Relaxed surfaces of LuCoSi (Pnma)

Miller indices refer to the conventional cell with roughly a = 6.8 Å, b = 4.1 Å, c = 6.8 Å. A slab's termination, or an adsorbate's site, needn't be the most stable one. Unless it was free, the lattice is the bulk crystal's, which may come from another functional.

A (101) slab with C added as an adsorbate (1 C, 16 Co, 16 Lu and 16 Si atoms), relaxed in RPBE with the first 24 atoms held:
49
Lattice="8.2086 0 0 0 9.7642 0 0 0 23.1689" pbc="T T F"
Lu 1.026 4.16 6.439
Lu 5.13 4.16 6.439
Lu 3.078 8.871 6.385
Lu 7.183 8.871 6.385
Si 3.078 2.039 6.511
Si 7.183 2.039 6.511
Co 1.026 7.06 7.126
Co 5.13 7.06 7.126
Si 3.078 6.017 7.35
Si 7.183 6.017 7.35
Co 1.026 1.558 7.468
Co 5.13 1.558 7.468
Co 3.078 3.619 8.265
Co 7.183 3.619 8.265
Si 1.026 8.957 8.37
Si 5.13 8.957 8.37
Co 3.078 7.855 8.988
Co 7.183 7.855 8.988
Lu 3.078 0.961 9.385
Lu 7.183 0.961 9.385
Si 1.026 2.962 9.355
Si 5.13 2.962 9.355
Lu 1.026 5.89 9.451
Lu 5.13 5.89 9.451
Lu 7.183 3.863 11.222
Lu 3.078 3.837 11.265
Si 7.183 6.776 11.326
Lu 1.055 8.752 11.295
Lu 5.102 8.752 11.295
Si 3.078 6.755 11.461
Co 1.003 1.897 11.68
Co 5.153 1.897 11.68
Si 7.183 0.767 12.203
Si 3.078 0.859 12.173
Co 0.986 5.941 12.376
Co 5.17 5.941 12.376
Co 7.183 8.23 13.237
Si 1.044 3.661 13.346
Si 5.113 3.661 13.346
Co 7.183 2.652 13.53
Co 3.078 8.708 13.635
Co 3.078 2.505 13.709
Si 1.059 7.651 14.045
Si 5.097 7.651 14.045
C 3.078 0.685 14.19
Lu 3.078 5.578 14.184
Lu 7.183 5.555 14.223
Lu 0.774 0.788 14.349
Lu 5.382 0.788 14.349

A (101) slab with C added as an adsorbate (1 C, 16 Co, 16 Lu and 16 Si atoms), relaxed in RPBE with the first 24 atoms held:
49
Lattice="8.2086 0 0 0 9.7642 0 0 0 23.1689" pbc="T T F"
Lu 1.026 4.16 6.439
Lu 5.13 4.16 6.439
Lu 3.078 8.871 6.385
Lu 7.183 8.871 6.385
Si 3.078 2.039 6.511
Si 7.183 2.039 6.511
Co 1.026 7.06 7.126
Co 5.13 7.06 7.126
Si 3.078 6.017 7.35
Si 7.183 6.017 7.35
Co 1.026 1.558 7.468
Co 5.13 1.558 7.468
Co 3.078 3.619 8.265
Co 7.183 3.619 8.265
Si 1.026 8.957 8.37
Si 5.13 8.957 8.37
Co 3.078 7.855 8.988
Co 7.183 7.855 8.988
Lu 3.078 0.961 9.385
Lu 7.183 0.961 9.385
Si 1.026 2.962 9.355
Si 5.13 2.962 9.355
Lu 1.026 5.89 9.451
Lu 5.13 5.89 9.451
Lu 3.188 3.848 11.206
Lu 7.072 3.848 11.206
Si 3.089 6.808 11.289
Si 7.172 6.808 11.289
Lu 1.026 8.807 11.27
Lu 5.13 8.806 11.306
Co 5.13 1.892 11.746
Co 1.026 1.966 11.708
Si 3.047 0.811 12.34
Si 7.214 0.811 12.34
Co 1.026 6.208 12.344
Co 5.13 6.111 12.377
Si 1.026 4.06 12.923
Co 3.056 8.186 13.215
Co 7.205 8.186 13.215
Si 5.13 3.67 13.41
Co 2.817 2.681 13.679
Co 7.444 2.681 13.679
Si 1.026 7.487 14.226
Si 5.13 7.711 14.156
Lu 5.13 0.876 14.285
C 1.026 2.727 14.284
Lu 3.154 5.586 14.251
Lu 7.106 5.586 14.251
Lu 1.026 0.434 14.364

A (101) slab (16 Co, 16 Lu and 16 Si atoms), relaxed in RPBE with the first 24 atoms held:
48
Lattice="8.2086 0 0 0 9.7642 0 0 0 23.1689" pbc="T T F"
Lu 1.026 4.16 6.439
Lu 5.13 4.16 6.439
Lu 3.078 8.871 6.385
Lu 7.183 8.871 6.385
Si 3.078 2.039 6.511
Si 7.183 2.039 6.511
Co 1.026 7.06 7.126
Co 5.13 7.06 7.126
Si 3.078 6.017 7.35
Si 7.183 6.017 7.35
Co 1.026 1.558 7.468
Co 5.13 1.558 7.468
Co 3.078 3.619 8.265
Co 7.183 3.619 8.265
Si 1.026 8.957 8.37
Si 5.13 8.957 8.37
Co 3.078 7.855 8.988
Co 7.183 7.855 8.988
Lu 3.078 0.961 9.385
Lu 7.183 0.961 9.385
Si 1.026 2.962 9.355
Si 5.13 2.962 9.355
Lu 1.026 5.89 9.451
Lu 5.13 5.89 9.451
Lu 3.078 3.873 11.218
Lu 7.183 3.874 11.218
Si 3.078 6.801 11.311
Si 7.183 6.803 11.309
Lu 1.027 8.805 11.286
Lu 5.13 8.805 11.286
Co 1.025 1.91 11.679
Co 5.131 1.91 11.679
Si 3.078 0.808 12.299
Si 7.183 0.807 12.301
Co 1.024 6.149 12.399
Co 5.132 6.149 12.399
Co 3.078 8.204 13.193
Co 7.183 8.205 13.193
Si 1.025 3.751 13.319
Si 5.131 3.751 13.319
Co 3.078 2.706 13.542
Co 7.183 2.706 13.541
Lu 3.078 5.605 14.226
Lu 7.183 5.606 14.23
Si 1.025 7.727 14.156
Si 5.131 7.727 14.156
Lu 1.027 0.9 14.283
Lu 5.129 0.9 14.283
